Relaxed structures: LaPtSbO6

The Sb and Pt atoms of LaPtSbO6 were arranged in different patterns on the sites that they share. All patterns used one cell of 18 atoms with 4 of these sites, and the atoms and the lattice relaxed.

LaPtSbO6 (P312), relaxed in BEEF-vdW (VASP):
{"group": "P312", "cell": {"a": 5.348, "c": 5.239}, "sites": [["La", "1a", 0, 0, 0], ["O", "6l", 0.3654, 0.0028, 0.2877], ["Pt", "1d", "1/3", "2/3", 0.5], ["Sb", "1f", "2/3", "1/3", 0.5]]}

LaPtSbO6 (P-31c), relaxed in PBEsol (VASP):
{"group": "P-31c", "cell": {"a": 5.277, "c": 10.318}, "sites": [["La", "2b", 0, 0, 0], ["O", "12i", 0.0004, 0.3633, 0.1436], ["Pt", "2c", "1/3", "2/3", 0.25], ["Sb", "2d", "1/3", "2/3", 0.75]]}

LaPtSbO6 (P-31c), relaxed in r2SCAN (VASP):
{"group": "P-31c", "cell": {"a": 5.279, "c": 10.408}, "sites": [["La", "2b", 0, 0, 0], ["O", "12i", 0.0032, 0.3657, 0.6446], ["Pt", "2c", "1/3", "2/3", 0.25], ["Sb", "2d", "1/3", "2/3", 0.75]]}

LaPtSbO6 (P-31c), relaxed in BEEF-vdW (VASP):
{"group": "P-31c", "cell": {"a": 5.349, "c": 10.475}, "sites": [["La", "2b", 0, 0, 0], ["O", "12i", 0.0027, 0.3654, 0.6439], ["Pt", "2c", "1/3", "2/3", 0.25], ["Sb", "2d", "1/3", "2/3", 0.75]]}

LaPtSbO6 (P-31m), relaxed in PBEsol (VASP):
{"group": "P-31m", "cell": {"a": 5.3, "c": 10.367}, "sites": [["La", "2e", 0, 0, 0.2744], ["O", "6k", 0, 0.3582, 0.3968], ["O", "6k", 0, 0.3723, 0.8929], ["Pt", "2d", "1/3", "2/3", 0.5], ["Sb", "2c", "1/3", "2/3", 0]]}

LaPtSbO6 (P-31m), relaxed in r2SCAN (VASP):
{"group": "P-31m", "cell": {"a": 5.296, "c": 10.482}, "sites": [["La", "2e", 0, 0, 0.2733], ["O", "6k", 0, 0.3594, 0.3959], ["O", "6k", 0, 0.3739, 0.8952], ["Pt", "2d", "1/3", "2/3", 0.5], ["Sb", "2c", "1/3", "2/3", 0]]}

LaPtSbO6 (P-31m), relaxed in BEEF-vdW (VASP):
{"group": "P-31m", "cell": {"a": 5.367, "c": 10.562}, "sites": [["La", "2e", 0, 0, 0.2743], ["O", "6k", 0, 0.3592, 0.3956], ["O", "6k", 0, 0.3741, 0.8943], ["Pt", "2d", "1/3", "2/3", 0.5], ["Sb", "2c", "1/3", "2/3", 0]]}
